Relaxed crystal structures

Li2SrSi (Pmmn), relaxed in r2SCAN:
{"group": "Pmmn", "origin": 2, "cell": {"a": 4.63, "b": 6.277, "c": 6.257}, "sites": [["Li", "4e", 0.25, 0.0398, 0.0958], ["Sr", "2a", 0.25, 0.25, 0.5878], ["Si", "2b", 0.25, 0.75, 0.7837]]}

SrNiSi2 (Cmcm), relaxed in r2SCAN:
{"group": "Cmcm", "cell": {"a": 4.288, "b": 16.93, "c": 4.023}, "sites": [["Sr", "4c", 0, 0.1076, 0.25], ["Ni", "4c", 0, 0.3187, 0.25], ["Si", "4c", 0, 0.4588, 0.25], ["Si", "4c", 0, 0.7497, 0.25]]}

LiSrHg2 (Fm-3m), relaxed in r2SCAN:
{"group": "Fm-3m", "cell": {"a": 7.484}, "sites": [["Sr", "4a", 0, 0, 0], ["Li", "4b", 0.5, 0.5, 0.5], ["Hg", "8c", 0.25, 0.25, 0.25]]}

NaSrHg2 (Fm-3m), relaxed in r2SCAN:
{"group": "Fm-3m", "cell": {"a": 7.684}, "sites": [["Sr", "4a", 0, 0, 0], ["Na", "4b", 0.5, 0.5, 0.5], ["Hg", "8c", 0.25, 0.25, 0.25]]}

NaSrHg2 (Fm-3m), relaxed in PBEsol:
{"group": "Fm-3m", "cell": {"a": 7.602}, "sites": [["Sr", "4a", 0, 0, 0], ["Na", "4b", 0.5, 0.5, 0.5], ["Hg", "8c", 0.25, 0.25, 0.25]]}

KSrHg2 (Fm-3m), relaxed in r2SCAN:
{"group": "Fm-3m", "cell": {"a": 8.045}, "sites": [["Sr", "4a", 0, 0, 0], ["K", "4b", 0.5, 0.5, 0.5], ["Hg", "8c", 0.25, 0.25, 0.25]]}

NaSrTl2 (Fm-3m), relaxed in PBEsol:
{"group": "Fm-3m", "cell": {"a": 7.77}, "sites": [["Sr", "4a", 0, 0, 0], ["Na", "4b", 0.5, 0.5, 0.5], ["Tl", "8c", 0.25, 0.25, 0.25]]}

NaSrHg2 (P4/nmm), relaxed in r2SCAN:
{"group": "P4/nmm", "origin": 2, "cell": {"a": 7.407, "c": 8.285}, "sites": [["Na", "2a", 0.75, 0.25, 0], ["Na", "2c", 0.25, 0.25, 0.4768], ["Sr", "2b", 0.75, 0.25, 0.5], ["Sr", "2c", 0.25, 0.25, 0.0582], ["Hg", "8j", 0.0357, 0.0357, 0.7548]]}

NaSrHg2 (P4/mmm), relaxed in r2SCAN:
{"group": "P4/mmm", "cell": {"a": 3.906, "c": 7.321}, "sites": [["Sr", "1a", 0, 0, 0], ["Na", "1b", 0, 0, 0.5], ["Hg", "2h", 0.5, 0.5, 0.2795]]}

SrCaHg2 (P4/mmm), no spin, relaxed in r2SCAN:
{"group": "P4/mmm", "cell": {"a": 3.859, "c": 7.732}, "sites": [["Sr", "1a", 0, 0, 0], ["Ca", "1b", 0, 0, 0.5], ["Hg", "2h", 0.5, 0.5, 0.2692]]}

NaSrHg2 (Amm2), relaxed in r2SCAN:
{"group": "Amm2", "cell": {"a": 4.802, "b": 4.275, "c": 12.014}, "sites": [["Sr", "2a", 0, 0, 0.14], ["Hg", "2a", 0, 0, 0.4152], ["Na", "2b", 0.5, 0, 0.8493], ["Hg", "2b", 0.5, 0, 0.5632]]}
